Relaxed structures: Zn7Al

One point defect at a time was put into Zn7Al: Al vacancy; Zn vacancy (site 2 of 3). The perfect cell has 48 atoms. Its lattice was held, and the atoms relaxed.

Zn7Al (P-6m2), relaxed in r2SCAN:
{"group": "P-6m2", "cell": {"a": 5.179, "c": 5.151}, "sites": [["Al", "1d", "1/3", "2/3", 0.5], ["Zn", "1a", 0, 0, 0], ["Zn", "3j", 0.5002, 0.0004, 0], ["Zn", "3k", 0.3333, 0.1667, 0.5]]}

Zn7Al (P-6m2), relaxed in r2SCAN+D3(BJ)-ATM:
{"group": "P-6m2", "cell": {"a": 5.169, "c": 5.075}, "sites": [["Al", "1d", "1/3", "2/3", 0.5], ["Zn", "1a", 0, 0, 0], ["Zn", "3j", 0.5001, 0.0002, 0], ["Zn", "3k", 0.3334, 0.1667, 0.5]]}

A neutral Al vacancy in Zn7Al (P-6m2), 48-atom cell, relaxed in r2SCAN:
{"group": "P-62m", "cell": {"a": 8.971, "c": 10.302}, "sites": [["Al", "1b", 0, 0, 0.5], ["Al", "2c", "1/3", "2/3", 0], ["Al", "2d", "1/3", "2/3", 0.5], ["Zn", "3f", 0, 0.4982, 0], ["Zn", "3g", 0, 0.4997, 0.5], ["Zn", "6i", 0, 0.1659, 0.2317], ["Zn", "6i", 0, 0.6687, 0.2337], ["Zn", "6j", 0.1609, 0.3235, 0], ["Zn", "6k", 0.1651, 0.833, 0.5], ["Zn", "12l", 0.1657, 0.5005, 0.2535]]}

A neutral Al vacancy in Zn7Al (P-6m2), 48-atom cell, relaxed in PBEsol:
{"group": "P-62m", "cell": {"a": 9.044, "c": 9.91}, "sites": [["Al", "1b", 0, 0, 0.5], ["Al", "2c", "1/3", "2/3", 0], ["Al", "2d", "1/3", "2/3", 0.5], ["Zn", "3f", 0, 0.4997, 0], ["Zn", "3g", 0, 0.5001, 0.5], ["Zn", "6i", 0, 0.1656, 0.2356], ["Zn", "6i", 0, 0.669, 0.2449], ["Zn", "6j", 0.161, 0.3233, 0], ["Zn", "6k", 0.1661, 0.8337, 0.5], ["Zn", "12l", 0.1654, 0.5005, 0.2515]]}

A neutral Al vacancy in Zn7Al (P-6m2), 48-atom cell, relaxed in r2SCAN+D3(BJ)-ATM:
{"group": "P-62m", "cell": {"a": 8.953, "c": 10.15}, "sites": [["Al", "1b", 0, 0, 0.5], ["Al", "2c", "1/3", "2/3", 0], ["Al", "2d", "1/3", "2/3", 0.5], ["Zn", "3f", 0, 0.4987, 0], ["Zn", "3g", 0, 0.4999, 0.5], ["Zn", "6i", 0, 0.1658, 0.2338], ["Zn", "6i", 0, 0.6687, 0.2371], ["Zn", "6j", 0.161, 0.3235, 0], ["Zn", "6k", 0.1655, 0.8332, 0.5], ["Zn", "12l", 0.1655, 0.5006, 0.2523]]}

A neutral Zn vacancy (site 2 of 3) in Zn7Al (P-6m2), 48-atom cell, relaxed in r2SCAN:
{"group": "Amm2", "cell": {"a": 10.302, "b": 15.537, "c": 8.971}, "sites": [["Al", "4c", 0.2286, 0, 0], ["Al", "8f", 0.2492, 0.1672, 0.5], ["Zn", "2a", 0, 0, 0.3333], ["Zn", "2b", 0.5, 0, 0.333], ["Zn", "2b", 0.5, 0, 0.8333], ["Zn", "4c", 0.2449, 0, 0.5023], ["Zn", "4d", 0, 0.0814, 0.0795], ["Zn", "4d", 0, 0.0823, 0.5874], ["Zn", "4d", 0, 0.1635, 0.8328], ["Zn", "4d", 0, 0.1666, 0.3327], ["Zn", "4d", 0, 0.2499, 0.0837], ["Zn", "4e", 0.5, 0.0828, 0.5848], ["Zn", "4e", 0.5, 0.0831, 0.0816], ["Zn", "4e", 0.5, 0.1658, 0.8341], ["Zn", "4e", 0.5, 0.1665, 0.3337], ["Zn", "4e", 0.5, 0.2496, 0.5833], ["Zn", "8f", 0.2276, 0.083, 0.7502], ["Zn", "8f", 0.2425, 0.1656, 0.9988], ["Zn", "8f", 0.2548, 0.0829, 0.2506], ["Zn", "8f", 0.2553, 0.2496, 0.2492]]}

A neutral Zn vacancy (site 2 of 3) in Zn7Al (P-6m2), 48-atom cell, relaxed in PBEsol:
{"group": "Amm2", "cell": {"a": 9.91, "b": 15.665, "c": 9.044}, "sites": [["Al", "4c", 0.2367, 0, 0.0014], ["Al", "8f", 0.2488, 0.1673, 0.5003], ["Zn", "2a", 0, 0, 0.665], ["Zn", "2b", 0.5, 0, 0.1673], ["Zn", "2b", 0.5, 0, 0.6664], ["Zn", "4c", 0.2472, 0, 0.498], ["Zn", "4d", 0, 0.0815, 0.9197], ["Zn", "4d", 0, 0.0818, 0.4103], ["Zn", "4d", 0, 0.1628, 0.1669], ["Zn", "4d", 0, 0.1667, 0.667], ["Zn", "4d", 0, 0.2495, 0.9161], ["Zn", "4e", 0.5, 0.0829, 0.4154], ["Zn", "4e", 0.5, 0.0832, 0.9179], ["Zn", "4e", 0.5, 0.1662, 0.1667], ["Zn", "4e", 0.5, 0.1665, 0.667], ["Zn", "4e", 0.5, 0.2497, 0.9167], ["Zn", "8f", 0.2371, 0.0828, 0.25], ["Zn", "8f", 0.2465, 0.1658, 0.0014], ["Zn", "8f", 0.2512, 0.2493, 0.7512], ["Zn", "8f", 0.2518, 0.0829, 0.7492]]}

A neutral Zn vacancy (site 2 of 3) in Zn7Al (P-6m2), 48-atom cell, relaxed in r2SCAN+D3(BJ)-ATM:
{"group": "Amm2", "cell": {"a": 10.15, "b": 15.507, "c": 8.953}, "sites": [["Al", "4c", 0.2323, 0, 0.9998], ["Al", "8f", 0.249, 0.1672, 0.5], ["Zn", "2a", 0, 0, 0.3333], ["Zn", "2b", 0.5, 0, 0.3333], ["Zn", "2b", 0.5, 0, 0.8333], ["Zn", "4c", 0.2456, 0, 0.5022], ["Zn", "4d", 0, 0.0813, 0.0791], ["Zn", "4d", 0, 0.0821, 0.5878], ["Zn", "4d", 0, 0.1634, 0.8328], ["Zn", "4d", 0, 0.1666, 0.3327], ["Zn", "4d", 0, 0.2499, 0.0837], ["Zn", "4e", 0.5, 0.0829, 0.5848], ["Zn", "4e", 0.5, 0.0831, 0.0818], ["Zn", "4e", 0.5, 0.1659, 0.8339], ["Zn", "4e", 0.5, 0.1665, 0.3336], ["Zn", "4e", 0.5, 0.2499, 0.5832], ["Zn", "8f", 0.2309, 0.0829, 0.7503], ["Zn", "8f", 0.2432, 0.1657, 0.9989], ["Zn", "8f", 0.2534, 0.0829, 0.2507], ["Zn", "8f", 0.2541, 0.2496, 0.2492]]}
